Relaxed structures: I4/mmm In(101) on P63/mmc Zr2InN(0001)

1 cell of In(101) on 1 of Zr2InN(0001), with [010] along [11-20]; the film is strained by −0.7% and −1.3% in the plane and +1.7% along its normal. The learned potential PET-MAD placed the film on the substrate, for up to three pairs of terminations. DFT then relaxed up to 6 Å on each side of the interface, with the rest of the substrate held and the rest of the film rigid, and the same atoms of each slab alone.

The interface (7 In, 2 N and 4 Zr atoms), relaxed in r2SCAN+rVV10:
13
Lattice="3.2854 0 0 -1.6427 2.8452 0 0 0 40.32" pbc="T T F"
In -0.005 1.886 7.285
Zr 1.64 0.948 9.779
N 1.642 2.845 11.001
Zr 0 1.897 12.272
In 1.643 0.948 14.74
Zr 0.004 1.897 17.197
N -0.003 0.004 18.447
Zr 1.634 0.957 19.694
In -0.009 1.907 22.145
In 0.035 1.895 25.05
In -0.001 0.018 27.729
In 1.648 0.99 30.414
In 0.002 1.964 33.148

The slab of P63/mmc Zr2InN(0001) alone (2 In, 2 N and 4 Zr atoms), relaxed in r2SCAN+rVV10:
8
Lattice="3.2854 0 0 -1.6427 2.8452 0 0 0 25.6" pbc="T T F"
In -0.005 1.886 6.596
Zr 1.64 0.948 9.09
N 1.642 2.845 10.312
Zr 0 1.897 11.583
In 1.643 0.948 14.051
Zr -0.006 1.9 16.525
N 3.282 0.002 17.743
Zr 1.634 0.953 18.989

The strained slab of I4/mmm In(101) alone (5 In atoms), relaxed in r2SCAN+rVV10:
5
Lattice="3.2854 0 0 -1.6427 2.8452 0 0 0 24" pbc="T T F"
In 1.778 0.941 6.627
In -0.164 2.07 9.343
In 3.204 0.133 11.98
In 1.568 1.104 14.665
In -0.078 2.078 17.399
